Relaxed structures from a DFT study of interstitial H near the interface of Al2O3 on GaN(0001)

They can include metastable forms and reference structures, such as a clean host or a free molecule. Learned potentials proposed many of the starting structures, and made any amorphous part.

A periodic cell (Al104Ga150H9N150O158, charge +1), relaxed in HSE06:
571
Lattice="11.037 11.47 0 -11.92 11.47 0 -0.3313 -0.3754 23.6772" pbc="T T T"
N -3.624 5.499 0.042
N 0.786 10.088 0.042
N 0.352 21.571 0.043
N 2.533 4.016 0.072
N -0.527 4.786 0.129
N 8.294 13.928 0.119
N -3.194 13.956 0.119
N 2.069 15.474 0.074
N -0.993 16.269 0.128
N 0.334 1.696 0.198
N 4.756 6.275 0.212
N 6.965 8.548 0.174
N -4.527 8.561 0.153
N -7.584 9.371 0.182
N 3.904 9.364 0.191
N 6.095 11.647 0.234
N -5.386 11.655 0.238
N -0.12 13.166 0.202
N 4.297 17.739 0.162
N 1.675 7.066 0.26
N -1.445 7.837 0.297
N -2.332 10.899 0.28
N 9.155 10.892 0.287
N 1.23 18.536 0.255
N -1.88 19.303 0.301
N -4.08 16.998 0.464
Ga -8.932 10.639 0.746
Ga 2.538 10.628 0.745
Ga -6.768 12.963 0.676
Ga 4.708 12.957 0.675
Ga -9.765 13.677 0.703
Ga 1.709 13.664 0.705
Ga 6.903 15.212 0.675
Ga 3.86 15.943 0.745
Ga -1.009 3.014 0.777
Ga 4.305 4.473 0.777
Ga 1.221 5.245 0.803
Ga -1.909 6.006 0.804
Ga -4.932 6.754 0.769
Ga 3.459 7.583 0.835
Ga 0.329 8.36 0.84
Ga -5.819 9.834 0.827
Ga 5.66 9.845 0.835
Ga -0.52 11.339 0.801
Ga -1.451 14.483 0.792
Ga -4.595 15.151 0.785
Ga 0.782 16.713 0.802
Ga 3.035 19.047 0.818
Ga -0.094 19.845 0.841
Ga -0.955 22.82 0.808
Ga 6.475 6.835 0.931
Ga -2.805 9.09 0.886
Ga 8.686 9.097 0.907
Ga -3.622 12.203 0.857
Ga 7.854 12.205 0.856
Ga -2.264 17.51 0.923
N 2.11 2.211 2.673
N -0.982 2.978 2.725
N 4.304 4.498 2.735
N 1.223 5.268 2.745
N -4.955 6.793 2.728
N -8.94 10.631 2.708
N 2.534 10.626 2.709
N -0.532 11.379 2.742
N 10.951 11.382 2.745
N -6.739 12.923 2.668
N 4.736 12.918 2.663
N 1.664 13.676 2.674
N -1.426 14.451 2.738
N -4.532 15.193 2.747
N 6.946 15.204 2.673
N 3.858 15.965 2.708
N 0.779 16.736 2.744
N -1.873 6.02 2.753
N 6.507 6.814 2.841
N 3.427 7.57 2.769
N 0.344 8.336 2.772
N -2.764 9.098 2.808
N 8.72 9.097 2.824
N -5.837 9.863 2.762
N 5.644 9.863 2.769
N -3.635 12.17 2.782
N 7.842 12.167 2.78
N -2.293 17.499 2.835
N 2.989 19.039 2.753
N -0.092 19.809 2.773
Ga -8.493 12.413 3.346
Ga 2.985 12.41 3.345
Ga 5.191 14.692 3.332
Ga 0.35 1.707 3.362
Ga 2.539 3.982 3.371
Ga -0.544 4.757 3.388
Ga -3.646 5.504 3.36
Ga 4.732 6.279 3.41
Ga 1.659 7.05 3.402
Ga -1.431 7.808 3.393
Ga -4.53 8.573 3.407
Ga -7.613 9.362 3.374
Ga 3.862 9.365 3.383
Ga 0.789 10.116 3.406
Ga -2.305 10.886 3.405
Ga 9.177 10.896 3.408
Ga -5.417 11.66 3.372
Ga 6.059 11.667 3.373
Ga -0.091 13.168 3.367
Ga -3.191 13.948 3.41
Ga 8.278 13.963 3.371
Ga -6.298 14.685 3.373
Ga 2.105 15.449 3.363
Ga -0.967 16.216 3.429
Ga -4.084 16.977 3.41
Ga 4.316 17.747 3.357
Ga 1.228 18.518 3.397
Ga -1.857 19.297 3.434
Ga 0.354 21.592 3.406
Ga 6.953 8.602 3.455
N 0.344 1.697 5.317
N 2.533 3.987 5.327
N -0.541 4.753 5.339
N -3.636 5.519 5.311
N 4.745 6.293 5.348
N 1.656 7.046 5.347
N -1.423 7.81 5.342
N -4.519 8.589 5.348
N -7.615 9.358 5.323
N 3.862 9.36 5.331
N 0.778 10.108 5.348
N 9.181 10.887 5.35
N -5.406 11.654 5.32
N 6.072 11.657 5.32
N -8.5 12.409 5.304
N 2.978 12.408 5.302
N -0.098 13.162 5.322
N 8.293 13.945 5.324
N -6.286 14.696 5.321
N 5.197 14.697 5.291
N 2.095 15.454 5.32
N -4.076 16.989 5.348
N 4.313 17.76 5.309
N 1.219 18.513 5.343
N 0.34 21.578 5.346
N 6.965 8.601 5.382
N -2.3 10.883 5.351
N -3.182 13.938 5.356
N -0.976 16.216 5.369
N -1.859 19.287 5.369
Ga 4.304 4.5 5.949
Ga 3.871 15.97 5.927
Ga -0.09 -0.08 5.991
Ga 2.099 2.203 5.976
Ga -0.976 2.968 5.976
Ga 1.216 5.264 5.992
Ga -1.875 6.026 5.967
Ga -4.953 6.796 5.952
Ga 6.523 6.803 5.97
Ga 3.418 7.575 5.969
Ga 0.336 8.324 5.992
Ga -2.74 9.092 5.979
Ga 8.745 9.104 5.998
Ga -5.848 9.871 5.964
Ga 5.625 9.881 5.974
Ga -8.936 10.629 5.974
Ga 2.537 10.633 5.979
Ga -0.535 11.385 5.999
Ga -3.638 12.145 5.978
Ga 7.843 12.159 5.963
Ga -6.739 12.914 5.959
Ga 4.739 12.923 5.95
Ga 1.659 13.671 5.977
Ga -1.409 14.428 5.999
Ga -4.52 15.207 5.974
Ga 6.959 15.211 5.952
Ga 0.787 16.731 5.999
Ga -2.309 17.497 5.986
Ga 2.99 19.037 5.951
Ga -0.093 19.796 5.998
N 2.092 2.201 7.934
N -0.966 2.957 7.933
N -4.071 3.741 7.9
N 4.308 4.514 7.885
N -1.877 6.021 7.916
N -4.942 6.813 7.896
N 6.536 6.819 7.908
N -8.053 7.571 7.898
N 3.418 7.58 7.913
N 0.341 8.314 7.944
N -2.72 9.091 7.928
N 8.762 9.097 7.939
N -5.851 9.884 7.911
N 5.626 9.887 7.914
N -8.949 10.624 7.92
N 2.525 10.632 7.925
N -11.998 11.375 7.942
N -3.637 12.135 7.929
N 7.851 12.146 7.912
N -6.749 12.918 7.902
N 4.729 12.922 7.895
N 1.651 13.668 7.935
N -4.513 15.21 7.919
N 3.869 15.979 7.869
N -2.315 17.492 7.929
N -0.094 19.783 7.945
N 1.211 5.263 7.96
N -0.523 11.373 7.954
N -1.401 14.418 7.953
N 0.776 16.73 7.965
Ga -2.745 2.458 8.539
Ga 2.564 3.982 8.54
Ga -6.713 6.296 8.489
Ga 4.763 6.307 8.495
Ga -4.506 8.616 8.519
Ga 6.973 8.623 8.522
Ga -7.618 9.359 8.538
Ga 3.857 9.372 8.544
Ga -3.185 13.919 8.541
Ga -6.295 14.701 8.512
Ga 5.19 14.704 8.507
Ga 2.129 15.444 8.542
Ga 0.337 1.671 8.613
Ga -0.579 4.75 8.578
Ga -3.639 5.527 8.559
Ga 1.67 7.057 8.581
Ga -1.419 7.788 8.585
Ga -10.693 10.086 8.609
Ga 0.785 10.083 8.618
Ga -2.289 10.876 8.587
Ga 9.192 10.888 8.579
Ga -5.418 11.671 8.572
Ga 6.071 11.678 8.55
Ga -8.502 12.397 8.573
Ga 2.978 12.402 8.587
Ga -0.091 13.134 8.637
Ga -1.016 16.218 8.581
Ga -4.083 17.003 8.563
Ga 1.237 18.527 8.574
Ga -1.855 19.262 8.588
N -6.698 6.311 10.412
N 4.779 6.329 10.415
N -6.302 14.72 10.439
N 5.189 14.72 10.434
N -2.738 2.463 10.475
N 2.598 3.979 10.497
N -3.665 5.53 10.521
N -1.413 7.752 10.537
N -4.496 8.666 10.451
N 6.988 8.674 10.451
N -7.629 9.366 10.477
N 3.852 9.387 10.48
N -2.267 10.884 10.535
N 9.218 10.894 10.523
N -5.452 11.724 10.529
N 6.058 11.723 10.49
N -8.53 12.387 10.524
N 2.957 12.398 10.542
N -3.18 13.925 10.472
N 2.158 15.439 10.499
N -4.114 17.008 10.522
N -1.852 19.228 10.538
N 0.329 1.637 10.599
N -0.604 4.746 10.553
N 1.698 7.027 10.564
N -10.682 10.02 10.571
N 0.801 10.016 10.582
N -0.093 13.099 10.634
N -1.045 16.215 10.553
N 1.257 18.5 10.552
Ga 1.221 5.214 11.005
Ga -4.532 15.189 11.028
Ga 0.785 16.686 10.986
Ga 2.107 2.207 11.147
Ga -1.005 2.933 11.141
Ga -4.089 3.717 11.058
Ga 4.373 4.567 11.064
Ga -4.967 6.865 11.065
Ga 6.508 6.881 11.076
Ga -7.988 7.577 11.084
Ga 3.49 7.601 11.079
Ga -2.71 9.104 11.095
Ga 8.775 9.119 11.085
Ga -5.856 9.916 11.07
Ga 5.633 9.936 11.056
Ga -1.444 14.396 11.13
Ga 3.933 16.019 11.069
Ga -8.944 10.603 11.194
Ga 2.535 10.616 11.215
Ga -3.645 12.146 11.17
Ga 7.843 12.151 11.17
Ga -6.808 12.998 11.176
Ga 4.716 12.979 11.155
Ga 1.683 13.683 11.212
Ga -0.102 19.708 11.242
Ga -1.945 6.02 11.273
Ga 0.334 8.232 11.25
Ga -11.989 11.277 11.287
Ga -0.512 11.261 11.307
Ga -2.388 17.496 11.259
H -3.599 12.125 12.71
H 7.892 12.122 12.711
O 1.103 5.001 12.836
O -4.892 7.361 12.834
O 6.586 7.425 12.835
O -4.618 14.81 12.841
O 0.691 16.506 12.816
O -7.593 7.471 12.885
O 3.903 7.558 12.877
O -2.408 8.941 12.921
O -6.164 9.96 12.884
O 5.339 10.057 12.868
O 6.877 14.825 12.881
O 4.31 16.195 12.924
O -7.114 16.293 12.902
O -2.83 20.462 12.916
O 1.822 2.395 12.978
O 4.411 13.31 12.953
O -7.255 13.486 12.951
O -1.066 2.999 13.085
O -2.433 6.124 13.139
O 0.221 7.824 13.149
O -0.248 10.677 13.102
O -8.919 10.815 13.074
O 2.55 10.841 13.1
O 1.409 13.944 13.058
O -1.519 14.466 13.061
O -2.889 17.634 13.114
O -0.681 22.204 13.09
O -0.196 19.335 13.151
Al -3.768 19.173 13.647
Al -3.339 7.653 13.665
Al 5.16 14.727 13.748
Al -6.309 14.803 13.719
Al 0.561 3.537 13.769
Al -6.183 8.348 13.804
Al 5.303 8.454 13.798
Al -3.199 14.345 13.85
Al 0.068 15.074 13.764
Al -2.739 2.909 13.886
Al 4.073 6.122 13.888
Al 0.855 6.362 13.925
Al 4.175 10.991 13.926
Al 3.593 17.505 13.916
Al 0.423 17.857 13.908
Al -7.335 10.838 13.957
Al -0.911 9.168 14.072
Al -1.335 20.696 14.057
Al 1.135 11.068 14.321
Al -10.338 11.153 14.292
Al -8.953 13.809 14.35
Al 2.36 13.859 14.571
O 2.465 6.203 14.72
O -3.235 12.789 14.744
O -4.522 8.604 14.848
O 6.992 8.655 14.842
O 8.23 12.817 14.775
O -0.716 16.698 14.766
O 1.994 17.66 14.764
O -0.256 5.265 14.864
Al -2.112 5.739 14.918
O -7.777 15.054 14.939
Al -2.562 17.219 14.875
O -7.236 9.378 14.986
O 4.278 9.49 14.96
O -6.368 11.919 14.962
O 3.666 15.026 15.012
O -6.388 6.827 15.057
O 5.086 6.914 15.068
O -1.856 7.623 15.109
O 5.118 11.962 15.053
O -2.954 15.505 15.106
O -2.247 19.117 15.075
O 0.456 0.787 15.208
O -2.508 4.036 15.176
O 0.696 9.546 15.237
O -2.041 10.225 15.203
O 9.477 10.284 15.227
O -8.828 12.183 15.164
O 0.006 12.213 15.182
O 2.628 12.208 15.232
O -5.24 14.412 15.165
O 6.208 14.457 15.242
O 0.292 21.11 15.217
O 1.462 3.112 15.282
Al -1.754 11.939 15.352
Al 9.741 12.016 15.386
O 0.865 14.616 15.374
Al -4.881 12.62 15.555
Al 6.605 12.662 15.616
O -4.384 17.427 15.648
O -3.931 5.956 15.695
Al -3.525 9.632 15.919
Al 7.996 9.662 15.928
Al -4.988 7.316 16.129
Al 6.529 7.355 16.105
Al -4.459 15.68 16.2
Al -4.011 4.236 16.288
Al 2.497 6.541 16.45
O -4.226 11.086 16.533
Al -7.404 12.3 16.461
Al 4.081 12.32 16.522
Al 1.985 17.94 16.515
Al 0.697 2.062 16.608
Al 4.123 9.206 16.644
O 7.279 11.098 16.568
Al 0.179 13.391 16.644
Al -7.661 15.414 16.645
Al -0.555 16.454 16.551
Al -0.09 5.201 16.657
Al -7.421 9.138 16.675
Al 3.919 15.414 16.738
O -1.101 1.578 16.809
O 0.783 6.721 16.798
O 2.685 8.232 16.835
O -1.579 12.847 16.842
O -2.145 17.276 16.848
O -8.917 8.204 16.858
Al 0.951 8.894 16.871
O 0.325 17.867 16.918
Al 0.558 20.619 16.873
O -1.706 5.856 16.99
Al -1.908 7.628 17.028
Al -2.264 19.076 16.974
O -3.544 8.291 17.091
O -3.906 19.757 17.056
O -5.771 12.896 17.165
O 5.736 12.919 17.239
O -6.056 15.961 17.214
O -8.106 13.824 17.256
O 3.38 13.828 17.308
O 3.181 5.206 17.375
O -6.174 8.03 17.356
O 5.384 8.105 17.352
O -7.509 10.75 17.444
O 5.487 15.985 17.386
O 2.806 16.67 17.424
O -1.118 20.366 17.411
O 0.186 3.688 17.487
O -0.757 8.9 17.451
O 4.016 10.769 17.493
O -0.499 14.976 17.502
O -3.4 15.258 17.677
O -2.958 3.844 17.772
Al -1.962 2.454 18.029
Al -4.775 11.831 18.049
Al -2.341 13.905 17.991
Al 6.708 11.809 18.087
O 1.07 12.842 18.129
O -10.386 12.924 18.148
O 1.53 9.783 18.459
O -9.928 9.884 18.472
Al -2.796 16.815 18.504
Al -2.415 5.372 18.714
O 8.071 12.629 18.749
O -3.432 12.654 18.734
Al -8.656 13.785 18.929
O -2.221 18.629 18.909
O -1.81 7.221 19.04
Al 5.085 7.699 19.048
Al 2.84 13.776 18.989
Al -6.107 16.106 18.973
Al -6.422 7.676 19.076
Al -1.214 9.312 19.13
Al -1.609 20.826 19.067
O -5.58 10.802 19.234
Al 1.091 11.398 19.184
Al -10.372 11.479 19.21
Al 5.442 16.107 19.212
O 4.656 6.018 19.335
Al -7.395 10.655 19.347
O 5.937 10.763 19.277
O -0.639 11.023 19.327
O -1.062 22.537 19.276
Al 0.332 3.504 19.356
O 2.167 3.693 19.398
Al 2.935 5.335 19.377
O -6.841 6.012 19.44
O -7.75 8.817 19.416
O -2.805 10.132 19.39
O 8.715 10.102 19.383
Al 4.109 10.647 19.381
Al -0.156 14.929 19.384
O 1.666 15.139 19.358
O -1.242 16.41 19.419
O -4.442 16.729 19.39
Al 2.477 16.781 19.374
O -0.913 2.24 19.467
O -0.769 4.973 19.454
O 1.657 6.634 19.456
O 3.757 8.808 19.458
O -1.386 13.667 19.507
O 1.221 18.112 19.462
O -8.522 12.085 19.599
O 2.949 12.051 19.608
O -7.098 14.785 19.646
Al 1.482 19.918 19.639
O -3.947 5.198 19.717
Al 1.937 8.441 19.661
Al -2.077 11.971 19.682
Al 9.439 12.002 19.694
O 4.347 14.747 19.687
Al -0.655 18.126 19.766
Al -0.224 6.676 19.851
O -5.001 8.111 19.947
Al 7.146 9.65 19.876
Al -4.382 9.7 19.874
O 6.512 8.06 19.962
O -0.357 19.97 20.045
O 0.099 8.496 20.106
O -10.345 11.204 21.135
O 1.142 11.16 21.132
Al -4.291 16.639 21.114
O 0.551 3.648 21.308
O 3.126 5.137 21.31
O -7.514 10.622 21.316
O 3.982 10.619 21.34
O -5.194 13.585 21.312
O 0.057 15.11 21.317
O 2.589 16.599 21.302
O -2.629 12.122 21.42
O 8.884 12.102 21.416
O 6.285 13.566 21.351
O 2.035 8.632 21.481
O -9.463 8.659 21.458
O 2.937 13.748 21.544
Al -6.671 14.445 21.526
O 5.356 16.243 21.536
O -1.162 17.791 21.521
O -2.517 3.855 21.591
O -0.716 6.316 21.578
O 7.279 9.704 21.649
O -4.258 9.769 21.643
O -8.478 13.768 21.553
Al 4.786 14.414 21.56
O -3.037 15.417 21.556
O -5.992 16.304 21.575
Al -3.884 5.131 21.658
O -3.478 6.925 21.734
O -6.669 7.646 21.742
Al -8.748 11.938 21.675
Al 2.71 11.916 21.673
O -3.913 18.283 21.746
Al 2.258 3.656 21.848
O 4.837 7.634 21.763
O -1.468 9.266 21.754
Al 0.468 9.581 21.771
O -1.882 20.713 21.768
Al 0.033 21.074 21.776
Al -0.871 4.516 21.923
Al 6.626 8.042 21.916
Al -4.864 8.076 21.893
Al -3.606 13.62 21.911
Al 7.894 13.611 21.915
Al 1.771 15.11 21.858
Al -1.34 16.016 21.92
Al 4.53 5.898 22.038
Al -7.833 9.006 22.003
Al 3.658 8.998 22.01
Al 4.024 17.365 21.974
Al -1.871 7.531 22.15
Al -2.729 10.485 22.137
Al 8.78 10.471 22.146
Al -2.293 18.98 22.155
H -0.019 1.301 22.857
H 1.343 6.726 22.92
H -5.68 11.24 22.897
H 5.792 11.244 22.892
H -0.478 12.773 22.86
H 0.9 18.189 22.914
H -4.45 16.736 23.148
N -8.83 11.994 23.65
N 4.806 14.336 23.65
N 2.641 11.982 23.653
N -6.651 14.359 23.665
